Relaxed surfaces of Zr3HfN4 (Pm-3m)

Miller indices refer to the conventional cell with roughly a = 4.6 Å. A slab's termination, or an adsorbate's site, needn't be the most stable one. Unless it was free, the lattice is the bulk crystal's, which may come from another functional.

A (100) slab (2 Hf, 8 N and 6 Zr atoms), relaxed in RPBE with the first 8 atoms held:
16
Lattice="4.6075 0 0 0 4.6075 0 0 0 21.9112" pbc="T T F"
N 2.304 0 6.183
N 0 2.304 6.183
Hf 0 0 6.385
Zr 2.304 2.304 6.364
N 0 0 8.554
Zr 2.304 0 8.554
Zr 0 2.304 8.554
N 2.304 2.304 8.554
Hf 0 0 10.826
Zr 2.304 2.304 10.845
N 2.304 0 10.886
N 0 2.304 10.886
Zr 2.304 0 13.055
Zr 0 2.304 13.055
N 0 0 13.176
N 2.304 2.304 13.235

A (100) slab with H added as an adsorbate (1 H, 4 Hf, 16 N and 12 Zr atoms), relaxed in RPBE with the first 16 atoms held:
33
Lattice="4.6075 4.6075 0 -4.6075 4.6075 0 0 0 21.9112" pbc="T T F"
N 0 0 6.227
N -2.304 2.304 6.176
N 2.304 2.304 6.176
N 0 4.607 6.227
Zr 0 2.304 6.364
Zr -2.304 4.607 6.364
Zr 2.304 4.607 6.364
Zr 0 6.911 6.364
Hf 0 0 8.554
Zr -2.304 2.304 8.554
N 0 2.304 8.554
Zr 2.304 2.304 8.554
N -2.304 4.607 8.554
Hf 0 4.607 8.554
N 2.304 4.607 8.554
N 0 6.911 8.554
Zr 0 2.266 10.845
Zr -2.342 4.607 10.845
Zr 2.342 4.608 10.845
Zr 0 6.95 10.845
N 0 0 10.871
N 2.304 2.304 10.898
N -0.001 4.606 10.904
N 2.303 6.911 10.899
Hf -0.001 4.606 13.026
Zr 2.305 2.305 13.078
Zr 2.302 6.91 13.078
N 0 2.322 13.182
N -2.286 4.608 13.182
N 2.285 4.608 13.182
N 0 6.893 13.182
Hf 0.002 0.002 13.284
H 4.605 4.605 15.186

A (100) slab with H added as an adsorbate (1 H, 4 Hf, 16 N and 12 Zr atoms), relaxed in RPBE with the first 16 atoms held:
33
Lattice="4.6075 4.6075 0 -4.6075 4.6075 0 0 0 21.9112" pbc="T T F"
N 0 2.304 6.183
N -2.304 4.607 6.183
N 2.304 4.607 6.183
N 0 6.911 6.183
Hf 0 0 6.385
Zr -2.304 2.304 6.364
Zr 2.304 2.304 6.364
Hf 0 4.607 6.385
N 0 0 8.554
N -2.304 2.304 8.554
Zr 0 2.304 8.554
N 2.304 2.304 8.554
Zr -2.304 4.607 8.554
N 0 4.607 8.554
Zr 2.304 4.607 8.554
Zr 0 6.911 8.554
Hf 0 0.033 10.833
Zr -2.273 2.304 10.843
Zr 2.273 2.304 10.843
Hf 0 4.575 10.834
N 0 2.303 10.883
N -2.304 4.607 10.894
N 2.304 4.607 10.894
N 0 6.912 10.903
Zr 0 6.912 13.046
Zr -2.304 4.608 13.076
N 0 4.616 13.135
Zr 2.304 4.608 13.076
N 0 9.205 13.134
N -2.291 6.911 13.182
N 2.291 6.911 13.182
Zr 0 2.303 13.295
H 0 2.296 15.232

A (100) slab with Cl added as an adsorbate (1 Cl, 4 Hf, 16 N and 12 Zr atoms), relaxed in RPBE with the first 16 atoms held:
33
Lattice="4.6075 4.6075 0 -4.6075 4.6075 0 0 0 21.9112" pbc="T T F"
N 0 0 6.227
N -2.304 2.304 6.176
N 2.304 2.304 6.176
N 0 4.607 6.227
Zr 0 2.304 6.364
Zr -2.304 4.607 6.364
Zr 2.304 4.607 6.364
Zr 0 6.911 6.364
Hf 0 0 8.554
Zr -2.304 2.304 8.554
N 0 2.304 8.554
Zr 2.304 2.304 8.554
N -2.304 4.607 8.554
Hf 0 4.607 8.554
N 2.304 4.607 8.554
N 0 6.911 8.554
Zr 0 2.272 10.835
Zr -2.334 4.607 10.835
Zr 2.335 4.607 10.836
Zr 0 6.941 10.835
N -2.303 2.303 10.893
N -4.606 4.606 10.924
N 0.001 4.607 10.91
N -2.303 6.911 10.893
Hf 0 4.608 13.03
Zr -2.303 2.304 13.068
Zr -2.303 6.91 13.068
N 0 2.325 13.157
N -2.281 4.607 13.159
N 2.283 4.607 13.159
N 0.001 6.889 13.16
Hf -4.607 4.607 13.278
Cl -4.605 4.608 15.736

A (100) slab with Cl added as an adsorbate (1 Cl, 4 Hf, 16 N and 12 Zr atoms), relaxed in RPBE with the first 16 atoms held:
33
Lattice="4.6075 4.6075 0 -4.6075 4.6075 0 0 0 21.9112" pbc="T T F"
N 0 2.304 6.183
N -2.304 4.607 6.183
N 2.304 4.607 6.183
N 0 6.911 6.183
Hf 0 0 6.385
Zr -2.304 2.304 6.364
Zr 2.304 2.304 6.364
Hf 0 4.607 6.385
N 0 0 8.554
N -2.304 2.304 8.554
Zr 0 2.304 8.554
N 2.304 2.304 8.554
Zr -2.304 4.607 8.554
N 0 4.607 8.554
Zr 2.304 4.607 8.554
Zr 0 6.911 8.554
Hf 0 0.026 10.824
Zr -2.28 2.304 10.835
Zr 2.28 2.304 10.835
Hf 0 4.581 10.824
N 0 2.304 10.935
N -2.304 4.607 10.887
N 2.304 4.607 10.887
N 0 6.911 10.909
Zr 0 6.911 13.048
Zr -2.305 4.608 13.063
N 0 4.62 13.11
Zr 2.305 4.608 13.063
N 0 9.203 13.111
N -2.288 6.911 13.157
N 2.288 6.911 13.157
Zr 0 2.305 13.294
Cl 0 2.306 15.773

A (100) slab with Cl added as an adsorbate (1 Cl, 4 Hf, 16 N and 12 Zr atoms), relaxed in RPBE with the first 16 atoms held:
33
Lattice="4.6075 4.6075 0 -4.6075 4.6075 0 0 0 21.9112" pbc="T T F"
N 0 0 6.227
N -2.304 2.304 6.176
N 2.304 2.304 6.176
N 0 4.607 6.227
Zr 0 2.304 6.364
Zr -2.304 4.607 6.364
Zr 2.304 4.607 6.364
Zr 0 6.911 6.364
Hf 0 0 8.554
Zr -2.304 2.304 8.554
N 0 2.304 8.554
Zr 2.304 2.304 8.554
N -2.304 4.607 8.554
Hf 0 4.607 8.554
N 2.304 4.607 8.554
N 0 6.911 8.554
Zr 0.029 2.304 10.832
Zr -2.304 4.637 10.832
Zr 2.304 4.578 10.831
Zr -0.029 6.911 10.832
N 0 0 10.889
N -2.304 2.304 10.914
N 2.304 2.304 10.935
N 0 4.608 10.889
Hf 0.001 0 13.039
Zr -2.304 2.303 13.05
Hf -0.001 4.608 13.039
N -0.014 2.304 13.156
N -2.304 4.595 13.157
N 2.304 4.622 13.156
N 0.014 6.912 13.156
Zr 2.304 2.305 13.313
Cl 2.304 2.306 15.789
